Relaxed structures from a DFT study of B on Si's site at the Si core of the basal 90° Shockley partial in SiC (P63mc)

They can include metastable forms and reference structures, such as a clean host or a free molecule. Learned potentials proposed many of the starting structures, and made any amorphous part.

The host after the guest has left (448 C and 448 Si atoms), relaxed in r2SCAN:
896
Lattice="19.5527 -20.1928 -1.5565 17.7566 20.1928 1.5522 0 0 12.3107" pbc="T T T"
Si 8.972 -2.386 -0.184
C 8.887 -5.505 -0.064
Si 30.361 -2.058 -0.054
C 17.591 -17.959 -0.034
Si 19.38 -17.339 -0.023
C 19.463 -15.447 -0.02
Si 15.959 -14.775 -0.027
Si 21.25 -14.824 -0.017
C 15.981 -12.89 -0.02
C 21.287 -12.922 -0.016
Si 14.214 -12.263 -0.02
Si 19.516 -12.287 -0.016
Si 24.855 -12.312 -0.019
C 14.207 -10.393 -0.016
C 19.52 -10.396 -0.011
C 24.864 -10.402 -0.011
Si 12.43 -9.786 -0.017
Si 17.742 -9.763 -0.012
Si 23.08 -9.763 -0.009
Si 28.432 -9.756 -0.012
C 12.41 -7.913 -0.02
C 17.716 -7.872 -0.007
C 23.066 -7.855 -0.001
C 28.436 -7.825 -0.003
Si 8.881 -7.354 -0.036
Si 14.169 -7.279 -0.011
Si 19.485 -7.244 -0.003
Si 24.846 -7.212 0
Si 30.222 -7.182 -0.009
C 14.126 -5.403 -0.005
C 19.429 -5.355 0.004
C 24.807 -5.309 0.01
C 30.237 -5.248 -0.009
Si 10.641 -4.886 -0.018
Si 5.406 -4.815 -0.024
Si 15.87 -4.747 0.001
Si 21.193 -4.714 0.007
Si 32.068 -4.672 -0.015
Si 26.59 -4.646 0.023
C 10.651 -3.055 -0.006
C 5.489 -2.928 -0.022
C 15.771 -2.856 0.013
C 21.079 -2.82 0.013
C 32.146 -2.77 -0.027
Si 13.987 -2.252 0.011
Si 3.788 -2.24 0.005
Si 19.264 -2.203 0.014
Si 24.639 -2.15 0.032
C 13.787 -0.365 0.036
C 19.064 -0.317 0.019
Si 17.249 0.31 0.025
Si 22.569 0.341 0.037
C 26.502 -2.746 0.056
C 4.056 -0.347 0.062
C 24.376 -0.271 0.057
Si 5.934 0.242 0.118
Si 11.993 0.23 0.076
Si 27.771 0.542 0.284
Si 9.408 0.205 1.202
Si 29.966 0.545 1.284
C 8.07 -3.029 1.362
C 8.972 2.097 1.413
C 20.237 -17.98 1.52
C 22.125 -15.467 1.523
C 16.813 -15.427 1.511
Si 23.925 -14.853 1.519
Si 18.591 -14.806 1.517
C 13.331 -12.874 1.517
C 18.627 -12.911 1.522
C 23.956 -12.941 1.521
Si 16.862 -12.276 1.521
Si 22.18 -12.299 1.524
C 11.551 -10.407 1.522
C 16.861 -10.394 1.526
C 22.189 -10.4 1.529
C 27.539 -10.407 1.525
Si 9.773 -9.808 1.521
Si 15.085 -9.771 1.525
Si 20.406 -9.765 1.529
Si 25.758 -9.758 1.529
C 9.763 -7.943 1.51
C 15.061 -7.889 1.526
C 20.384 -7.867 1.535
C 25.753 -7.837 1.538
Si 11.527 -7.323 1.525
Si 16.821 -7.255 1.532
Si 22.158 -7.235 1.539
Si 27.538 -7.184 1.541
C 6.255 -5.459 1.514
C 11.506 -5.462 1.53
C 16.768 -5.37 1.539
C 22.105 -5.342 1.547
Si 8.027 -4.878 1.456
Si 13.239 -4.785 1.533
Si 18.521 -4.728 1.544
Si 29.32 -4.584 1.525
C 2.886 -2.872 1.536
C 13.166 -2.894 1.549
C 29.31 -2.608 1.508
Si 6.371 -2.36 1.524
Si 11.395 -2.309 1.53
Si 33.106 -2.158 1.506
C 1.347 -0.317 1.538
C 33.376 -0.27 1.465
Si 35.172 0.343 1.503
C 3.359 2.193 1.543
C 30.14 2.393 1.5
Si 5.187 2.796 1.54
Si 10.757 2.759 1.518
Si 31.901 2.941 1.505
C 5.254 4.696 1.533
C 10.692 4.662 1.533
C 31.948 4.816 1.519
Si 7.061 5.308 1.508
Si 12.474 5.319 1.544
Si 28.435 5.468 1.532
C 7.08 7.23 1.528
C 12.446 7.231 1.544
C 17.802 7.249 1.548
C 23.126 7.267 1.549
C 28.43 7.329 1.533
Si 10.657 7.859 1.54
Si 16.016 7.872 1.547
Si 21.349 7.878 1.549
Si 26.654 7.914 1.543
C 10.657 9.779 1.544
C 16.007 9.768 1.545
C 21.331 9.758 1.544
C 26.644 9.775 1.536
Si 14.228 10.409 1.545
Si 19.56 10.392 1.544
Si 24.868 10.379 1.54
C 24.864 12.248 1.534
C 14.247 12.317 1.546
C 19.571 12.284 1.542
Si 16.037 12.933 1.544
Si 21.346 12.895 1.54
C 16.09 14.827 1.543
C 21.387 14.778 1.539
Si 17.888 15.45 1.543
C 18.002 17.347 1.546
Si 16.253 17.998 1.538
C 27.523 -5.262 1.555
Si 23.877 -4.695 1.552
C 18.409 -2.835 1.552
C 23.761 -2.799 1.565
Si 16.608 -2.216 1.554
Si 21.931 -2.188 1.559
Si 27.364 -2.076 1.61
C 11.157 -0.419 1.596
C 16.396 -0.331 1.571
C 21.706 -0.305 1.561
Si 3.155 0.302 1.559
Si 14.574 0.286 1.592
Si 19.905 0.322 1.559
Si 25.175 0.372 1.63
C 14.388 2.18 1.557
C 19.739 2.215 1.559
C 24.996 2.264 1.583
Si 16.161 2.822 1.556
Si 21.488 2.853 1.562
Si 26.7 2.97 1.593
C 16.074 4.713 1.55
C 21.408 4.738 1.557
C 26.679 4.832 1.562
Si 17.845 5.353 1.552
Si 23.162 5.384 1.558
C 6.747 -0.524 1.754
C 26.967 -0.22 1.776
C 8.278 -0.528 2.47
Si 8.807 -2.358 2.905
C 30.734 -0.201 2.873
C 17.575 -17.961 3.043
Si 8.881 -7.341 3.044
C 8.876 -5.481 3.019
C 32.133 -2.77 3.046
Si 30.342 -2.062 3.02
Si 32.525 0.38 2.98
C 32.714 2.268 3.04
Si 7.947 2.72 2.971
C 7.959 4.643 3.026
Si 19.37 -17.341 3.054
C 19.457 -15.448 3.057
Si 15.951 -14.783 3.051
Si 21.245 -14.824 3.06
C 15.978 -12.897 3.058
C 21.284 -12.923 3.062
Si 14.212 -12.272 3.059
Si 19.514 -12.289 3.062
Si 24.857 -12.314 3.059
C 14.208 -10.4 3.063
C 19.519 -10.398 3.067
C 24.865 -10.403 3.067
Si 12.433 -9.792 3.06
Si 17.741 -9.766 3.066
Si 23.08 -9.764 3.069
Si 28.431 -9.756 3.066
C 12.417 -7.924 3.058
C 17.715 -7.874 3.071
C 23.065 -7.857 3.077
C 28.434 -7.825 3.077
Si 14.171 -7.281 3.064
Si 19.483 -7.245 3.075
Si 24.844 -7.215 3.08
Si 30.22 -7.182 3.067
C 14.13 -5.404 3.068
C 19.426 -5.356 3.083
C 24.803 -5.314 3.091
C 30.232 -5.247 3.064
Si 5.407 -4.821 3.062
Si 10.615 -4.83 3.05
Si 15.87 -4.745 3.079
Si 21.19 -4.716 3.088
Si 32.062 -4.67 3.059
Si 26.584 -4.65 3.104
C 5.495 -2.942 3.07
C 10.574 -2.935 3.059
C 15.769 -2.851 3.09
C 21.072 -2.823 3.098
C 26.484 -2.75 3.14
Si 3.784 -2.249 3.074
Si 13.979 -2.246 3.093
Si 19.259 -2.202 3.094
Si 24.617 -2.157 3.114
C 3.975 -0.351 3.101
C 13.702 -0.364 3.148
C 19.051 -0.317 3.093
C 24.307 -0.282 3.125
C 36.003 -0.299 3.054
Si 5.769 0.239 3.141
Si 0.506 0.322 3.079
Si 17.252 0.311 3.099
Si 22.521 0.339 3.109
C 6.073 2.13 3.063
C 11.667 2.122 3.09
C 17.078 2.204 3.094
C 22.37 2.232 3.104
C 27.549 2.389 3.141
Si 2.493 2.83 3.084
Si 13.459 2.784 3.096
Si 18.835 2.839 3.094
Si 24.107 2.883 3.112
Si 34.491 2.876 3.053
Si 29.291 3.011 3.056
C 13.382 4.684 3.086
C 18.749 4.727 3.091
C 24.049 4.766 3.099
C 29.31 4.861 3.063
Si 9.763 5.281 3.067
Si 15.163 5.337 3.089
Si 20.51 5.366 3.092
Si 25.795 5.43 3.099
Si 31.08 5.447 3.061
C 9.761 7.211 3.077
C 15.125 7.242 3.086
C 20.468 7.256 3.087
C 25.776 7.3 3.085
Si 7.98 7.864 3.071
Si 13.335 7.866 3.085
Si 18.688 7.875 3.086
Si 24 7.894 3.085
Si 29.314 7.923 3.074
C 13.33 9.774 3.084
C 18.673 9.763 3.083
C 23.985 9.762 3.079
Si 11.551 10.429 3.082
Si 16.899 10.4 3.083
Si 22.213 10.384 3.082
C 16.917 12.299 3.082
C 22.216 12.266 3.079
C 11.561 12.358 3.085
Si 18.698 12.917 3.081
Si 23.989 12.865 3.072
Si 13.36 12.964 3.082
C 18.75 14.807 3.081
C 13.399 14.866 3.08
Si 20.536 15.426 3.08
Si 15.213 15.474 3.079
C 15.318 17.372 3.075
Si 18.909 17.979 3.085
Si 11.823 0.222 3.192
Si 27.716 0.544 3.392
Si 8.342 0.213 4.292
Si 29.901 0.525 4.368
C 8.057 -3.008 4.496
C 33.323 -0.27 4.548
C 8.8 2.082 4.502
C 20.234 -17.979 4.591
C 22.124 -15.466 4.597
C 16.807 -15.433 4.59
Si 23.924 -14.851 4.594
Si 18.587 -14.81 4.596
C 13.326 -12.887 4.596
C 18.625 -12.913 4.6
C 23.956 -12.941 4.597
Si 16.859 -12.28 4.599
Si 22.18 -12.299 4.601
C 11.551 -10.408 4.598
C 16.86 -10.397 4.604
C 22.189 -10.399 4.608
C 27.539 -10.409 4.602
Si 9.774 -9.809 4.595
Si 15.085 -9.771 4.601
Si 20.407 -9.765 4.607
Si 25.758 -9.758 4.608
C 9.764 -7.946 4.582
C 15.06 -7.888 4.604
C 20.385 -7.866 4.613
C 25.754 -7.837 4.617
Si 11.526 -7.321 4.588
Si 16.82 -7.254 4.61
Si 22.16 -7.233 4.617
Si 27.537 -7.183 4.622
C 6.255 -5.465 4.595
C 11.505 -5.456 4.583
C 16.767 -5.37 4.617
C 22.108 -5.338 4.628
C 27.522 -5.255 4.638
Si 8.019 -4.869 4.555
Si 13.245 -4.795 4.607
Si 18.52 -4.727 4.623
Si 23.881 -4.689 4.636
Si 29.319 -4.592 4.603
C 2.888 -2.867 4.614
C 13.181 -2.915 4.62
C 18.408 -2.834 4.633
C 29.305 -2.617 4.586
Si 11.414 -2.363 4.63
Si 6.375 -2.3 4.606
Si 16.61 -2.216 4.631
Si 21.926 -2.183 4.643
Si 33.098 -2.162 4.578
C 1.362 -0.318 4.625
C 16.41 -0.329 4.639
C 21.665 -0.303 4.635
Si 19.882 0.323 4.635
Si 35.143 0.342 4.582
C 3.373 2.187 4.626
C 14.404 2.182 4.631
C 19.728 2.216 4.635
C 30.122 2.368 4.578
Si 10.688 2.686 4.602
Si 5.207 2.781 4.623
Si 16.169 2.825 4.632
Si 21.474 2.857 4.636
Si 31.882 2.929 4.583
C 10.66 4.622 4.613
C 5.261 4.686 4.613
C 16.078 4.715 4.628
C 21.403 4.742 4.632
C 26.671 4.828 4.644
C 31.939 4.804 4.598
Si 7.068 5.294 4.588
Si 12.457 5.299 4.621
Si 17.848 5.354 4.63
Si 23.154 5.396 4.629
Si 28.433 5.448 4.616
C 7.083 7.222 4.605
C 12.438 7.22 4.621
C 17.804 7.25 4.626
C 23.123 7.275 4.623
C 28.431 7.316 4.614
Si 10.655 7.859 4.616
Si 16.017 7.872 4.624
Si 21.346 7.881 4.625
Si 26.655 7.91 4.621
C 10.657 9.779 4.619
C 16.007 9.768 4.622
C 21.33 9.76 4.621
C 26.645 9.771 4.613
Si 14.229 10.411 4.621
Si 19.559 10.393 4.622
Si 24.869 10.379 4.616
C 14.247 12.32 4.619
C 19.57 12.284 4.62
C 24.866 12.251 4.611
Si 16.037 12.935 4.619
Si 21.345 12.894 4.618
C 16.088 14.83 4.618
C 21.386 14.776 4.618
Si 17.886 15.452 4.619
C 17.997 17.351 4.622
Si 16.246 17.999 4.613
C 23.768 -2.795 4.658
Si 27.347 -2.069 4.687
C 6.596 -0.404 4.684
Si 3.182 0.296 4.657
Si 14.6 0.288 4.65
Si 25.083 0.364 4.676
C 24.969 2.266 4.66
Si 26.68 2.966 4.674
C 11.027 -0.532 4.84
C 26.861 -0.233 4.843
C 9.484 -0.554 5.514
Si 8.973 -2.386 5.971
C 30.609 -0.211 6
C 17.584 -17.962 6.116
Si 19.376 -17.342 6.129
C 19.46 -15.449 6.133
Si 15.945 -14.791 6.129
Si 21.248 -14.825 6.137
C 15.974 -12.901 6.136
C 21.286 -12.923 6.14
Si 14.21 -12.271 6.133
Si 19.515 -12.289 6.139
Si 24.855 -12.312 6.136
C 14.206 -10.398 6.137
C 19.52 -10.397 6.144
C 24.865 -10.402 6.145
Si 12.43 -9.786 6.136
Si 17.742 -9.764 6.142
Si 23.082 -9.76 6.147
Si 28.432 -9.76 6.143
C 12.41 -7.913 6.135
C 17.716 -7.873 6.148
Si 8.881 -7.355 6.119
Si 14.169 -7.279 6.143
Si 30.227 -7.198 6.136
C 8.887 -5.505 6.092
C 30.249 -5.281 6.126
Si 10.642 -4.886 6.137
Si 5.407 -4.815 6.131
Si 32.069 -4.68 6.133
C 10.651 -3.055 6.149
C 5.489 -2.928 6.133
C 32.147 -2.774 6.118
Si 30.355 -2.103 6.099
C 36.003 -0.301 6.115
Si 0.497 0.323 6.146
Si 32.477 0.378 6.075
C 11.694 2.123 6.146
C 32.695 2.261 6.122
Si 7.958 2.723 6.09
Si 29.27 2.942 6.148
Si 34.481 2.87 6.133
C 7.963 4.646 6.125
C 29.3 4.817 6.149
Si 9.764 5.285 6.146
Si 31.068 5.426 6.142
Si 7.98 7.864 6.148
Si 29.314 7.922 6.15
C 15.313 17.375 6.148
C 23.07 -7.851 6.155
C 28.438 -7.833 6.152
Si 19.484 -7.243 6.153
Si 24.852 -7.206 6.158
C 14.126 -5.403 6.15
C 19.427 -5.354 6.161
C 24.819 -5.296 6.173
Si 15.87 -4.746 6.157
Si 21.19 -4.712 6.168
Si 26.607 -4.625 6.198
C 15.772 -2.855 6.169
C 21.071 -2.818 6.182
Si 13.988 -2.252 6.167
Si 3.789 -2.24 6.159
Si 19.257 -2.2 6.176
Si 24.626 -2.129 6.208
C 13.789 -0.364 6.193
C 4.058 -0.348 6.217
C 19.052 -0.314 6.187
C 24.22 -0.275 6.179
Si 11.994 0.231 6.232
Si 17.243 0.311 6.187
Si 22.481 0.342 6.176
C 6.104 2.139 6.179
C 17.075 2.204 6.177
C 22.354 2.238 6.176
C 27.52 2.35 6.226
Si 2.489 2.832 6.157
Si 13.472 2.796 6.16
Si 18.835 2.838 6.177
Si 24.075 2.924 6.176
C 13.388 4.691 6.161
C 18.749 4.726 6.171
C 24.038 4.793 6.167
Si 15.166 5.34 6.164
Si 20.511 5.366 6.172
Si 25.791 5.437 6.178
C 9.762 7.213 6.154
C 15.127 7.243 6.163
C 20.469 7.256 6.166
C 25.775 7.305 6.163
Si 13.336 7.865 6.159
Si 18.688 7.875 6.165
Si 23.998 7.894 6.163
C 13.332 9.772 6.158
C 18.673 9.763 6.161
C 23.984 9.763 6.157
Si 11.552 10.425 6.156
Si 16.899 10.401 6.16
Si 22.212 10.384 6.159
C 11.565 12.349 6.155
C 16.916 12.3 6.158
C 22.216 12.265 6.156
Si 18.698 12.918 6.158
Si 23.99 12.862 6.151
Si 13.361 12.961 6.156
C 18.749 14.809 6.158
C 13.401 14.863 6.152
Si 20.536 15.428 6.158
Si 15.212 15.475 6.154
Si 18.91 17.98 6.164
C 26.548 -2.692 6.266
Si 5.935 0.242 6.273
Si 27.164 0.538 6.541
Si 9.408 0.205 7.358
C 8.07 -3.029 7.517
Si 8.027 -4.878 7.611
C 33.359 -0.275 7.604
Si 35.163 0.34 7.646
Si 29.931 0.399 7.624
Si 25.09 0.527 7.615
C 8.973 2.096 7.569
C 20.24 -17.98 7.671
C 22.126 -15.467 7.677
C 16.816 -15.427 7.666
Si 23.925 -14.852 7.673
Si 18.593 -14.806 7.671
C 13.331 -12.874 7.673
C 18.628 -12.91 7.676
C 23.957 -12.941 7.676
Si 16.862 -12.277 7.674
Si 22.181 -12.297 7.679
C 11.551 -10.404 7.675
C 16.861 -10.394 7.678
C 22.19 -10.397 7.684
C 27.54 -10.409 7.68
Si 9.773 -9.806 7.676
Si 15.085 -9.771 7.677
Si 20.408 -9.763 7.684
Si 25.76 -9.758 7.685
C 9.763 -7.942 7.665
C 15.06 -7.889 7.68
C 20.387 -7.864 7.69
C 25.758 -7.836 7.694
Si 11.527 -7.323 7.68
Si 16.821 -7.255 7.687
Si 22.162 -7.23 7.694
Si 27.544 -7.19 7.695
C 6.254 -5.459 7.668
C 11.506 -5.462 7.686
C 16.767 -5.37 7.695
C 22.111 -5.336 7.704
C 27.55 -5.27 7.709
Si 13.238 -4.785 7.689
Si 18.52 -4.727 7.701
Si 23.884 -4.682 7.712
Si 29.377 -4.652 7.683
C 2.885 -2.873 7.689
C 13.166 -2.894 7.704
C 18.406 -2.834 7.713
C 23.769 -2.788 7.732
C 29.448 -2.757 7.673
Si 6.371 -2.36 7.678
Si 11.395 -2.309 7.685
Si 16.607 -2.216 7.713
Si 21.934 -2.18 7.723
Si 33.11 -2.166 7.658
C 1.347 -0.318 7.685
C 16.396 -0.33 7.734
C 21.702 -0.297 7.738
Si 3.155 0.301 7.71
Si 19.902 0.325 7.729
C 3.359 2.193 7.696
C 14.389 2.18 7.714
C 19.736 2.217 7.718
C 30.093 2.292 7.681
C 24.923 2.381 7.73
Si 5.187 2.796 7.694
Si 10.757 2.759 7.673
Si 16.162 2.822 7.714
Si 21.483 2.858 7.72
Si 31.866 2.9 7.671
C 5.254 4.696 7.688
C 10.693 4.662 7.689
C 16.075 4.713 7.707
C 21.407 4.742 7.715
C 26.675 4.845 7.725
C 31.928 4.785 7.68
Si 7.061 5.308 7.663
Si 12.474 5.319 7.699
Si 17.847 5.353 7.709
Si 23.157 5.395 7.717
Si 28.434 5.46 7.687
C 7.08 7.23 7.683
C 12.447 7.23 7.699
C 17.803 7.249 7.704
C 23.124 7.275 7.706
C 28.431 7.324 7.687
Si 10.658 7.858 7.694
Si 16.017 7.872 7.702
Si 21.347 7.881 7.705
Si 26.655 7.914 7.698
C 10.659 9.778 7.697
C 16.007 9.768 7.7
C 21.33 9.76 7.699
C 26.645 9.775 7.691
Si 14.228 10.409 7.698
Si 19.559 10.393 7.699
Si 24.867 10.378 7.695
C 24.864 12.247 7.689
C 14.245 12.317 7.696
C 19.57 12.285 7.697
Si 16.036 12.934 7.696
Si 21.346 12.895 7.695
C 16.087 14.83 7.693
C 21.387 14.778 7.694
Si 17.885 15.451 7.696
C 17.996 17.348 7.698
Si 16.245 17.998 7.687
Si 27.655 -2.096 7.766
C 11.157 -0.419 7.752
Si 14.574 0.287 7.751
Si 26.674 2.99 7.758
C 6.747 -0.524 7.91
C 28.17 -0.244 7.882
C 8.278 -0.527 8.625
Si 8.807 -2.358 9.061
C 30.842 -0.241 9.103
Si 7.946 2.72 9.126
C 17.593 -17.959 9.195
Si 19.38 -17.338 9.207
C 19.463 -15.445 9.21
Si 15.965 -14.77 9.206
Si 21.249 -14.822 9.214
C 15.985 -12.888 9.213
C 21.286 -12.921 9.217
Si 14.216 -12.265 9.212
Si 19.516 -12.286 9.216
Si 24.857 -12.314 9.214
C 14.209 -10.395 9.216
C 19.52 -10.396 9.221
C 24.866 -10.402 9.222
Si 12.433 -9.79 9.215
Si 17.742 -9.764 9.22
Si 23.083 -9.76 9.224
Si 28.433 -9.759 9.222
C 12.416 -7.922 9.213
C 17.716 -7.872 9.225
C 23.072 -7.85 9.231
C 28.439 -7.832 9.233
Si 8.88 -7.341 9.199
Si 14.171 -7.28 9.219
Si 19.485 -7.243 9.229
Si 24.855 -7.205 9.234
Si 30.229 -7.199 9.231
C 8.876 -5.48 9.175
C 14.129 -5.404 9.224
C 19.428 -5.354 9.238
C 24.826 -5.295 9.242
C 30.256 -5.281 9.236
Si 5.407 -4.82 9.217
Si 10.615 -4.83 9.206
Si 15.869 -4.745 9.234
Si 21.192 -4.712 9.244
Si 32.082 -4.689 9.222
Si 26.616 -4.624 9.24
C 5.494 -2.942 9.225
C 10.573 -2.935 9.214
C 15.766 -2.852 9.247
C 32.179 -2.793 9.217
C 26.573 -2.689 9.247
Si 3.783 -2.249 9.229
Si 13.977 -2.246 9.249
Si 24.686 -2.126 9.236
Si 30.411 -2.102 9.2
C 36.015 -0.3 9.195
C 24.458 -0.24 9.234
Si 0.512 0.321 9.226
Si 32.585 0.368 9.163
C 6.073 2.13 9.218
C 11.667 2.122 9.245
C 32.726 2.263 9.199
Si 2.494 2.83 9.237
Si 34.499 2.876 9.208
Si 29.294 3.009 9.22
C 7.959 4.643 9.181
C 13.382 4.684 9.242
C 18.751 4.727 9.25
C 29.311 4.861 9.218
Si 9.763 5.282 9.222
Si 15.163 5.337 9.245
Si 31.081 5.446 9.219
C 9.762 7.212 9.232
C 15.125 7.241 9.242
C 20.47 7.256 9.245
C 25.775 7.309 9.242
Si 7.98 7.863 9.226
Si 13.336 7.865 9.24
Si 18.688 7.875 9.243
Si 23.998 7.896 9.245
Si 29.315 7.927 9.225
C 13.332 9.773 9.238
C 18.673 9.763 9.239
C 23.984 9.764 9.236
Si 11.552 10.425 9.237
Si 16.899 10.401 9.238
Si 22.212 10.385 9.237
C 16.915 12.3 9.236
C 22.215 12.266 9.234
C 11.564 12.351 9.239
Si 18.697 12.917 9.236
Si 23.989 12.865 9.227
Si 13.361 12.959 9.235
C 18.748 14.808 9.235
C 13.403 14.859 9.231
Si 20.535 15.425 9.235
Si 15.215 15.472 9.233
C 15.321 17.371 9.228
Si 18.908 17.979 9.237
C 21.074 -2.82 9.256
Si 19.261 -2.202 9.253
C 3.974 -0.351 9.255
C 13.701 -0.364 9.305
C 19.063 -0.317 9.264
Si 5.768 0.24 9.296
Si 11.822 0.222 9.348
Si 17.258 0.311 9.263
Si 22.59 0.353 9.254
C 17.082 2.204 9.253
C 22.375 2.238 9.264
C 27.55 2.374 9.297
Si 13.459 2.785 9.252
Si 18.839 2.84 9.255
Si 24.093 2.919 9.283
C 24.045 4.792 9.268
Si 20.513 5.366 9.252
Si 25.793 5.443 9.26
Si 27.921 0.561 9.575
Si 8.341 0.213 10.447
Si 30.039 0.566 10.572
C 20.239 -17.977 10.748
C 16.821 -15.423 10.745
Si 23.924 -14.85 10.749
C 9.764 -7.944 10.738
Si 11.526 -7.32 10.744
C 11.504 -5.456 10.739
Si 8.018 -4.869 10.711
C 8.056 -3.007 10.651
C 29.335 -2.617 10.745
Si 33.127 -2.164 10.745
C 33.407 -0.276 10.703
Si 35.187 0.341 10.736
C 8.8 2.082 10.658
C 30.17 2.419 10.743
Si 31.92 2.955 10.743
Si 7.068 5.294 10.743
C 22.125 -15.465 10.752
Si 18.596 -14.804 10.75
C 13.334 -12.867 10.75
C 18.63 -12.909 10.755
C 23.956 -12.94 10.752
Si 16.865 -12.272 10.754
Si 22.181 -12.297 10.756
C 11.551 -10.404 10.754
C 16.862 -10.391 10.758
C 22.19 -10.398 10.761
C 27.539 -10.409 10.758
Si 9.773 -9.807 10.751
Si 15.086 -9.768 10.756
Si 20.408 -9.763 10.761
Si 25.759 -9.757 10.762
C 15.06 -7.886 10.76
C 20.387 -7.863 10.767
C 25.757 -7.835 10.771
Si 16.821 -7.254 10.764
Si 22.163 -7.23 10.771
Si 27.54 -7.181 10.771
C 6.255 -5.464 10.75
C 16.767 -5.37 10.772
C 22.115 -5.333 10.779
C 27.529 -5.252 10.783
Si 13.245 -4.796 10.763
Si 18.52 -4.728 10.778
Si 23.891 -4.68 10.779
Si 29.332 -4.593 10.761
C 2.889 -2.867 10.77
C 13.179 -2.916 10.776
C 18.407 -2.836 10.788
C 23.795 -2.777 10.781
Si 11.413 -2.363 10.785
Si 6.375 -2.3 10.761
Si 16.609 -2.217 10.786
Si 21.951 -2.184 10.787
Si 27.392 -2.076 10.838
C 6.594 -0.404 10.839
C 1.362 -0.317 10.78
C 16.409 -0.331 10.795
C 21.748 -0.3 10.794
Si 3.182 0.297 10.812
Si 14.599 0.288 10.806
Si 19.923 0.324 10.794
Si 25.219 0.384 10.839
C 3.373 2.188 10.781
C 14.405 2.182 10.787
C 19.742 2.215 10.795
C 24.997 2.273 10.811
Si 10.688 2.687 10.757
Si 5.207 2.781 10.778
Si 16.17 2.825 10.788
Si 21.489 2.853 10.802
Si 26.7 2.974 10.829
C 10.659 4.622 10.768
C 5.261 4.686 10.768
C 16.079 4.715 10.784
C 21.408 4.739 10.793
C 26.68 4.836 10.796
C 31.958 4.826 10.754
Si 12.457 5.299 10.776
Si 17.848 5.355 10.786
Si 23.158 5.395 10.801
Si 28.436 5.469 10.764
C 7.083 7.222 10.761
C 12.439 7.22 10.776
C 17.803 7.25 10.782
C 23.124 7.275 10.787
C 28.431 7.331 10.764
Si 10.656 7.859 10.772
Si 16.017 7.872 10.779
Si 21.347 7.881 10.784
Si 26.654 7.917 10.776
C 10.659 9.779 10.776
C 16.007 9.768 10.777
C 21.33 9.76 10.777
C 26.644 9.776 10.769
Si 14.229 10.41 10.777
Si 19.559 10.393 10.777
Si 24.868 10.382 10.772
C 14.246 12.319 10.776
C 19.569 12.284 10.775
C 24.865 12.253 10.766
Si 16.037 12.934 10.775
Si 21.345 12.895 10.773
C 16.089 14.828 10.773
C 21.386 14.776 10.773
Si 17.887 15.451 10.775
C 18.001 17.349 10.777
Si 16.251 17.998 10.768
C 11.026 -0.532 10.996
C 27.009 -0.229 10.979
C 9.483 -0.554 11.67
C 30.791 -0.2 12.122
Si 32.571 0.38 12.22
Si 7.957 2.723 12.245
C 36.018 -0.299 12.282
Si 0.506 0.324 12.307
C 6.103 2.139 12.335
C 11.694 2.123 12.301
C 17.078 2.203 12.33
C 22.384 2.231 12.34
C 32.733 2.273 12.275
Si 2.492 2.833 12.313
Si 13.471 2.796 12.315
Si 18.838 2.837 12.331
Si 24.12 2.881 12.349
Si 34.506 2.88 12.288
Si 29.306 3.026 12.287
C 7.963 4.646 12.281
C 13.387 4.691 12.316
C 18.75 4.725 12.326
C 24.054 4.765 12.335
C 29.315 4.874 12.295
Si 9.764 5.285 12.302
Si 15.165 5.34 12.319
Si 20.511 5.364 12.328
Si 25.797 5.434 12.333
Si 31.086 5.455 12.294
C 9.762 7.214 12.31
C 15.126 7.243 12.318
C 20.468 7.255 12.322
C 25.776 7.303 12.318
Si 7.98 7.864 12.304
Si 13.336 7.865 12.314
Si 18.688 7.875 12.321
Si 24 7.895 12.321
Si 29.316 7.928 12.305
C 13.332 9.773 12.315
C 18.673 9.763 12.317
C 23.985 9.763 12.313
Si 11.553 10.425 12.318
Si 16.899 10.4 12.316
Si 22.213 10.385 12.315
C 11.566 12.348 12.324
C 16.916 12.3 12.315
C 22.216 12.265 12.312
Si 18.698 12.917 12.314
Si 23.989 12.863 12.307
Si 13.363 12.958 12.319
C 18.75 14.808 12.314
C 13.407 14.858 12.319
Si 20.536 15.428 12.314
Si 15.219 15.47 12.315
C 15.332 17.367 12.312
Si 18.911 17.98 12.319
C 27.567 2.389 12.368
